Relaxed surfaces of Fe2Si (P-3m1)

Miller indices refer to the conventional cell with roughly a = 3.9 Å, c = 4.8 Å. A slab's termination, or an adsorbate's site, needn't be the most stable one. Unless it was free, the lattice is the bulk crystal's, which may come from another functional.

A (0001) slab (16 Fe and 8 Si atoms), relaxed in r2SCAN:
24
Lattice="3.8982 0 0 0 6.7518 0 0 0 23.767" pbc="T T F"
Fe 0 0.015 7.219
Si 1.949 5.544 7.926
Si 0 2.322 7.983
Fe 1.949 1.068 8.536
Fe 0 4.555 8.587
Fe 1.949 3.37 9.314
Fe 0 0.009 9.576
Fe 0 2.269 10.33
Fe 1.949 5.608 10.344
Si 1.949 1.111 11.011
Si 0 4.516 11.029
Fe 1.949 3.363 11.803
Fe 0 0.013 11.964
Si 1.949 5.611 12.739
Si 0 2.265 12.756
Fe 1.949 1.107 13.436
Fe 0 4.52 13.423
Fe 1.949 3.367 14.19
Fe 0 0.006 14.453
Fe 0 2.308 15.231
Fe 1.949 5.573 15.18
Si 1.949 1.054 15.783
Si 0 4.584 15.841
Fe 1.949 3.361 16.547

A (0001) slab with F added as an adsorbate (1 F, 32 Fe and 16 Si atoms, net moment 0.1 μB), relaxed in r2SCAN with the first 26 atoms held:
49
Lattice="3.8982 6.7518 0 -3.8982 6.7518 0 0 0 23.767" pbc="T T F"
Fe 0 0.015 5.969
Fe 0 6.767 5.969
Si 0 2.322 6.733
Si -1.949 5.544 6.676
Si 1.949 5.544 6.676
Si 0 9.074 6.733
Fe 0 4.555 7.337
Fe -1.949 7.819 7.286
Fe 1.949 7.819 7.286
Fe 0 11.307 7.337
Fe -1.949 10.122 8.064
Fe 1.949 10.122 8.064
Fe 0 0.009 8.326
Fe 0 6.761 8.326
Fe 0 2.269 9.08
Fe -1.949 5.608 9.094
Fe 1.949 5.608 9.094
Fe 0 9.021 9.08
Si 0 4.516 9.779
Si -1.949 7.863 9.761
Si 1.949 7.863 9.761
Si 0 11.268 9.779
Fe -1.949 10.115 10.553
Fe 1.949 10.115 10.553
Fe 0 0.013 10.714
Fe 0 6.765 10.714
Si 0 2.269 11.498
Si -1.949 5.61 11.489
Si 1.949 5.61 11.481
Si 0 9.021 11.498
Fe 0.004 4.517 12.156
Fe -1.949 7.868 12.166
Fe 1.949 7.863 12.17
Fe -0.004 11.269 12.156
Fe 1.949 10.12 12.947
Fe -1.949 10.12 12.988
Fe 0.001 0.012 13.189
Fe -0.001 6.763 13.189
Fe -1.949 5.579 13.913
Fe 1.949 5.592 13.896
Fe -0.003 2.301 13.964
Fe 0.003 9.053 13.964
Si 0.018 4.581 14.537
Si -1.949 7.821 14.492
Si 1.949 7.814 14.518
Si -0.018 11.333 14.537
Fe -1.949 3.38 15.304
Fe -1.949 10.114 15.475
F -1.949 10.074 17.242
